Relaxed surfaces of C41Si39 (P-4)

Miller indices refer to the conventional cell with roughly a = 13.7 Å, c = 4.3 Å. A slab's termination, or an adsorbate's site, needn't be the most stable one. Unless it was free, the lattice is the bulk crystal's, which may come from another functional.

A (210) slab (82 C and 78 Si atoms), relaxed in r2SCAN with the first 80 atoms held:
160
Lattice="4.3386 0 0 0 30.6828 0 0 0 24.656" pbc="T T F"
Si 0.002 0.008 9.946
C 3.265 13.813 9.947
Si 0.002 15.358 9.932
C 3.229 16.889 9.927
Si 4.317 18.407 9.888
C 3.227 19.925 9.93
Si 4.337 21.455 9.938
C 3.254 29.153 9.95
C 3.259 1.547 9.954
Si 4.337 3.091 9.972
C 3.227 4.621 9.979
Si 4.317 6.139 10.021
C 3.229 7.657 9.982
Si 0.002 9.188 9.977
C 3.265 10.733 9.962
Si 0.008 12.273 9.955
C 3.259 22.999 9.956
Si 0.002 24.538 9.963
C 3.254 26.076 9.96
Si 0 27.615 9.955
C 1.073 18.407 11.441
C 1.089 0.016 11.484
Si 2.177 1.554 11.489
C 1.11 3.096 11.502
Si 2.169 4.658 11.542
Si 2.17 7.618 11.544
C 1.112 9.181 11.508
Si 2.18 10.722 11.495
C 1.094 12.261 11.49
Si 2.172 13.804 11.482
C 1.08 15.34 11.476
Si 2.161 16.876 11.469
Si 2.159 19.937 11.472
C 1.074 21.471 11.483
Si 2.166 23.006 11.492
C 1.083 24.544 11.507
Si 2.168 26.081 11.499
C 1.084 27.62 11.493
Si 2.17 29.158 11.488
C 0.964 6.138 11.659
Si 0.006 0.026 13.021
C 3.266 1.582 13.02
Si 0.022 3.135 13.021
C 3.374 4.773 13.022
C 0 6.137 13.023
C 3.374 7.5 13.024
Si 0.022 9.138 13.025
C 3.266 10.691 13.026
Si 0.006 12.247 13.025
C 3.256 13.79 13.021
Si 4.337 15.333 13.015
C 3.249 16.871 13.007
Si 4.332 18.408 12.997
C 3.245 19.943 13.011
Si 4.33 21.478 13.023
C 3.245 23.013 13.035
Si 4.332 24.548 13.05
C 3.249 26.085 13.039
Si 4.337 27.623 13.031
C 3.256 29.166 13.025
C 0.964 6.135 14.387
C 1.112 3.093 14.538
Si 2.17 4.655 14.502
Si 2.169 7.615 14.504
C 1.11 9.177 14.544
Si 2.168 16.875 14.547
C 1.083 18.412 14.539
C 1.094 0.012 14.556
Si 2.18 1.551 14.551
Si 2.177 10.719 14.557
C 1.089 12.257 14.562
Si 2.17 13.798 14.558
C 1.084 15.336 14.553
Si 2.166 19.95 14.554
C 1.074 21.485 14.563
Si 2.159 23.019 14.574
C 1.073 24.549 14.605
Si 2.161 26.08 14.577
C 1.08 27.615 14.57
Si 2.172 29.152 14.564
C 3.291 1.534 6.878
C 3.283 4.622 6.904
C 3.286 7.697 6.907
C 3.3 10.796 6.884
C 3.324 13.924 6.867
C 3.319 22.889 6.874
C 3.303 26.016 6.881
C 3.299 29.121 6.874
Si 4.129 3.079 7.117
Si 4.132 9.242 7.121
Si 4.147 12.349 7.09
Si 4.188 15.471 7.12
C 3.473 17.135 7.057
C 3.472 19.679 7.059
Si 4.185 21.344 7.125
Si 4.146 24.462 7.094
Si 4.139 27.573 7.102
Si 4.135 30.672 7.1
Si 4.131 6.158 7.152
C 4.142 18.407 7.345
Si 2.207 13.842 8.348
Si 2.158 16.929 8.337
C 0.999 18.407 8.27
Si 2.157 19.886 8.34
Si 2.179 1.541 8.358
C 1.11 3.08 8.402
Si 2.17 4.618 8.383
Si 2.172 7.683 8.385
C 1.114 9.223 8.406
Si 2.184 10.762 8.362
C 1.129 12.31 8.383
C 1.162 15.371 8.383
C 1.158 21.442 8.389
Si 2.203 22.972 8.356
C 1.124 24.503 8.39
Si 2.183 26.048 8.356
C 1.122 27.592 8.388
Si 2.182 29.136 8.35
C 1.121 30.679 8.383
C 1.106 6.15 8.453
C 3.296 1.55 16.11
Si 0.014 3.091 16.124
C 3.265 4.616 16.074
Si 4.326 6.136 16.062
C 3.265 7.656 16.077
Si 0.012 9.181 16.129
C 3.295 10.722 16.116
C 3.292 13.797 16.119
C 3.288 16.871 16.11
Si 0.012 18.407 16.141
C 3.284 19.943 16.116
C 3.28 23.013 16.14
C 3.283 26.087 16.144
C 3.292 29.159 16.126
Si 0.02 0.014 16.153
Si 0.018 12.26 16.157
Si 0.015 15.335 16.15
Si 0.007 21.479 16.163
Si 0.003 24.55 16.191
Si 0.012 27.622 16.17
Si 1.971 1.554 17.393
Si 1.955 4.611 17.353
Si 1.954 7.661 17.356
Si 1.969 10.72 17.398
Si 1.974 13.798 17.405
Si 1.97 16.87 17.396
Si 1.966 19.94 17.403
Si 1.962 23.011 17.426
Si 1.965 26.088 17.43
Si 1.973 29.162 17.412
C 1.089 6.136 17.541
C 1.129 0.017 17.635
C 1.11 3.083 17.615
C 1.11 9.19 17.62
C 1.13 12.26 17.636
C 1.124 15.334 17.631
C 1.118 18.404 17.624
C 1.116 21.473 17.644
C 1.119 24.55 17.667
C 1.121 27.628 17.651

A (110) slab (82 C and 78 Si atoms), relaxed in r2SCAN with the first 115 atoms held:
160
Lattice="4.3386 0 0 0 19.4055 0 0 0 35.8798" pbc="T T F"
Si 2.166 5.817 11.07
Si 4.337 10.684 11.07
Si 2.18 15.539 11.053
C 1.074 4.358 11.547
C 1.094 14.08 11.545
C 3.229 18.924 11.52
C 3.249 9.227 11.563
Si 2.159 2.899 12.021
Si 2.172 12.619 12.04
Si 0.002 17.474 12.008
Si 4.332 7.772 12.06
C 1.073 1.437 12.476
C 3.245 6.312 12.531
C 1.08 11.163 12.532
C 3.265 16.013 12.512
Si 4.33 4.851 13.005
Si 2.161 9.709 13.025
Si 0.008 14.554 13.005
Si 2.161 19.4 12.986
C 3.245 3.391 13.48
C 1.073 8.266 13.535
C 3.265 13.096 13.499
C 1.08 17.945 13.479
Si 4.332 1.931 13.951
Si 2.159 6.804 13.99
Si 0.002 11.634 14.002
Si 2.172 16.489 13.971
C 3.249 0.475 14.447
C 1.074 5.345 14.464
C 3.229 10.184 14.491
C 1.094 15.028 14.466
Si 2.166 3.886 14.941
Si 4.337 18.424 14.941
Si 4.317 8.756 15.008
Si 2.18 13.57 14.958
C 1.083 2.422 15.414
C 3.227 7.303 15.448
C 3.256 16.962 15.435
C 1.112 12.111 15.457
Si 2.168 0.967 15.907
Si 4.337 5.848 15.925
Si 0.006 15.5 15.926
Si 2.17 10.64 15.986
C 3.259 4.378 16.396
C 3.266 14.024 16.42
C 1.084 18.914 16.399
C 0.964 9.273 16.563
Si 0.002 2.916 16.876
Si 2.169 7.832 16.919
Si 0.022 12.551 16.91
Si 2.17 17.456 16.89
C 3.254 1.458 17.365
C 1.11 6.337 17.376
C 3.374 10.997 17.427
C 1.089 15.996 17.381
Si 0 0 17.857
Si 2.177 4.871 17.851
C 0 9.703 17.857
Si 2.177 14.535 17.863
C 1.089 3.409 18.332
C 3.374 8.409 18.287
C 1.11 13.069 18.338
C 3.254 17.947 18.348
Si 2.17 1.95 18.823
Si 0.022 6.854 18.804
Si 2.169 11.574 18.794
Si 0.002 16.49 18.838
C 0.964 10.133 19.151
C 1.084 0.491 19.315
C 3.266 5.381 19.294
C 3.259 15.028 19.317
Si 2.17 8.765 19.728
Si 0.006 3.906 19.787
Si 4.337 13.557 19.788
Si 2.168 18.439 19.806
C 3.256 2.443 20.279
C 1.112 7.294 20.257
C 3.227 12.103 20.265
C 1.083 16.983 20.3
Si 4.317 10.65 20.705
Si 4.337 0.981 20.773
Si 2.18 5.836 20.756
Si 2.166 15.519 20.773
C 1.094 4.377 21.248
C 3.229 9.222 21.223
C 1.074 14.06 21.25
C 3.249 18.93 21.266
Si 2.172 2.916 21.743
Si 0.002 7.771 21.711
Si 2.159 12.602 21.724
Si 4.332 17.475 21.762
C 1.08 1.46 22.235
C 3.265 6.31 22.214
C 1.073 11.14 22.178
C 3.245 16.014 22.234
Si 2.161 0.006 22.728
Si 0.008 4.851 22.708
Si 2.161 9.697 22.689
Si 4.33 14.554 22.708
C 3.265 3.393 23.202
C 1.08 8.242 23.182
C 3.245 13.094 23.182
C 1.073 17.968 23.238
Si 0.002 1.932 23.705
Si 2.172 6.787 23.673
Si 4.332 11.633 23.654
Si 2.159 16.506 23.693
C 3.229 0.481 24.194
C 1.094 5.326 24.168
C 3.249 10.178 24.15
C 1.074 15.048 24.167
Si 4.337 8.722 24.644
Si 2.166 13.589 24.643
Si 2.18 3.867 24.66
Si 4.317 18.458 24.711
C 1.3 0.063 7.384
Si 2.137 17.782 7.369
C 2.166 1.094 7.556
C 1.291 16.229 7.668
Si 2.027 14.724 8.322
C 0.254 19.245 8.45
C 1.166 13.191 8.608
C 3.519 18.184 8.583
Si 0.096 16.563 9.041
Si 1.815 2.069 9.132
Si 1.966 11.758 9.335
C 3.339 15.118 9.547
C 1.107 10.24 9.642
C 0.892 0.451 9.657
Si 4.296 3.894 10.041
Si 0.034 13.611 10.016
Si 2.186 18.497 10.09
Si 1.944 8.815 10.318
C 3.15 2.415 10.5
C 1.142 7.273 10.632
C 3.295 12.165 10.552
C 1.124 17.012 10.552
Si 4.228 0.998 11.075
C 3.275 7.26 25.139
C 1.115 12.11 25.134
C 3.304 16.998 25.138
C 1.061 2.43 25.197
Si 4.111 15.454 25.419
Si 0.005 5.78 25.614
Si 2.1 0.914 25.667
Si 2.182 10.667 25.673
C 3.182 4.32 26.077
C 1.136 9.185 26.147
C 3.267 14.03 26.076
Si 4.128 12.509 26.356
Si 4.138 2.783 26.593
Si 2.237 7.749 26.646
C 1.223 6.284 27.08
C 3.31 11.095 27.082
Si 4.159 9.564 27.385
Si 2.139 4.725 27.602
C 0.419 3.931 28.07
C 3.344 8.122 28.105
Si 4.279 6.616 28.321
C 3.808 4.817 28.562

A (120) slab (82 C and 78 Si atoms), relaxed in r2SCAN with the first 60 atoms held:
160
Lattice="4.3386 0 0 0 30.6828 0 0 0 26.0631" pbc="T T F"
C 1.089 2.441 10.881
Si 2.17 10.202 10.9
C 1.08 17.786 10.899
Si 2.166 25.474 10.894
C 3.256 4.593 11.182
C 0 12.273 11.197
C 3.256 19.953 11.213
Si 4.33 27.615 11.197
C 1.08 6.76 11.496
Si 2.17 14.345 11.495
C 1.089 22.105 11.514
Si 2.166 29.756 11.501
Si 0.002 1.215 11.81
C 3.229 8.928 11.805
Si 0.002 16.54 11.811
C 3.259 24.248 11.821
C 0.964 11.182 12.015
Si 2.17 3.369 12.11
Si 2.172 18.713 12.125
C 1.074 26.387 12.127
C 3.374 13.09 12.289
Si 4.337 5.524 12.413
Si 0.006 20.882 12.445
C 3.245 28.526 12.433
Si 2.161 7.687 12.72
C 1.112 15.312 12.723
Si 2.177 23.024 12.748
C 1.083 30.667 12.74
C 3.254 2.141 13.038
Si 4.317 9.87 12.997
C 3.265 17.48 13.038
Si 4.337 25.16 13.067
C 1.084 4.296 13.338
Si 2.169 11.975 13.269
C 1.094 19.645 13.354
Si 2.159 27.298 13.361
C 3.249 6.453 13.638
Si 0.022 14.072 13.6
C 3.266 21.816 13.689
Si 4.332 29.435 13.669
C 1.073 8.628 13.927
Si 2.18 16.246 13.949
Si 2.168 0.913 13.965
C 1.11 23.938 13.989
C 3.227 10.747 14.236
Si 0 3.068 14.266
Si 0.008 18.41 14.266
C 3.227 26.072 14.295
C 1.11 12.881 14.542
Si 2.168 5.223 14.566
Si 2.18 20.573 14.582
C 1.073 28.192 14.604
C 3.266 15.003 14.843
Si 4.332 7.384 14.862
Si 0.022 22.747 14.931
C 3.249 30.366 14.893
C 1.084 1.84 15.193
Si 2.159 9.522 15.171
C 1.094 17.174 15.177
Si 2.169 24.844 15.262
Si 0.417 28.552 7.129
C 2.544 5.741 7.191
Si 2.122 30.38 7.171
C 1.607 6.743 7.337
Si 0.101 1.999 7.513
Si 2.567 15.35 7.474
Si 4.286 17.154 7.524
C 0.401 23.181 7.501
C 3.806 24.183 7.65
Si 1.935 3.963 7.78
C 1.077 27.059 7.779
C 2.754 10.095 7.912
Si 2.282 19.477 7.859
Si 4.261 6.137 8.054
C 1.781 11.06 8.077
Si 4.117 21.43 8.115
C 3.282 29.19 8.073
C 3.211 13.879 8.163
C 1.068 0.66 8.43
Si 2.169 8.312 8.386
C 1.1 15.96 8.437
Si 2.113 23.599 8.362
Si 0.093 25.752 8.631
C 3.196 2.806 8.673
Si 0.072 10.507 8.767
C 3.235 18.133 8.774
C 1.031 20.28 9.011
Si 2.225 27.876 8.973
C 0.947 4.87 9.077
Si 2.307 12.578 9.076
C 3.301 7.127 9.35
Si 0.044 14.636 9.344
C 3.128 22.345 9.403
Si 0.019 30.094 9.362
Si 2.167 1.547 9.639
C 1.038 9.15 9.675
Si 2.184 16.88 9.696
C 1.142 24.573 9.669
C 3.279 26.65 9.914
Si 4.285 3.653 9.983
Si 4.335 19.03 9.977
C 3.474 11.512 10.141
Si 2.149 5.843 10.242
C 1 13.329 10.347
Si 2.113 21.152 10.314
C 1.113 28.839 10.253
C 3.249 0.315 10.57
Si 4.326 7.993 10.614
C 3.266 15.617 10.579
Si 4.326 23.328 10.566
Si 4.323 11.661 15.443
C 3.282 4.012 15.505
C 3.295 19.34 15.522
Si 4.277 26.999 15.527
C 1.141 6.179 15.813
Si 2.152 13.78 15.816
C 1.136 21.536 15.839
Si 2.099 29.154 15.818
C 3.295 8.292 16.046
Si 4.332 0.596 16.143
Si 4.28 15.956 16.06
C 3.385 23.797 16.275
Si 2.206 2.765 16.425
C 0.968 10.474 16.437
Si 2.174 18.092 16.403
C 1.049 25.687 16.397
Si 0.086 4.928 16.726
C 3.277 12.478 16.729
C 3.09 27.921 16.716
Si 0.049 20.341 16.801
Si 2.314 7.081 17.029
C 0.934 14.75 16.984
Si 2.193 22.522 17.135
C 1.015 30.007 17.116
C 3.181 16.802 17.348
C 0.094 24.679 17.273
C 3.271 1.535 17.362
Si 4.256 9.187 17.405
C 1.169 3.712 17.647
Si 2.112 11.273 17.724
C 1.093 19.007 17.688
Si 2.116 26.525 17.717
C 1.219 23.986 17.87
C 3.497 5.962 17.987
Si 4.247 13.48 18.014
C 3.191 21.168 17.98
Si 4.128 28.766 18.012
C 1.513 8.446 18.224
C 3.872 25.953 18.202
Si 2.184 0.259 18.311
C 2.575 9.47 18.336
Si 1.934 15.654 18.271
C 0.424 26.945 18.536
Si 0.147 2.393 18.579
Si 4.324 17.732 18.55
C 1.591 12.879 18.741
Si 2.565 19.653 18.652
Si 2.251 4.749 18.899
C 2.533 13.875 18.874
Si 0.598 6.703 19.147
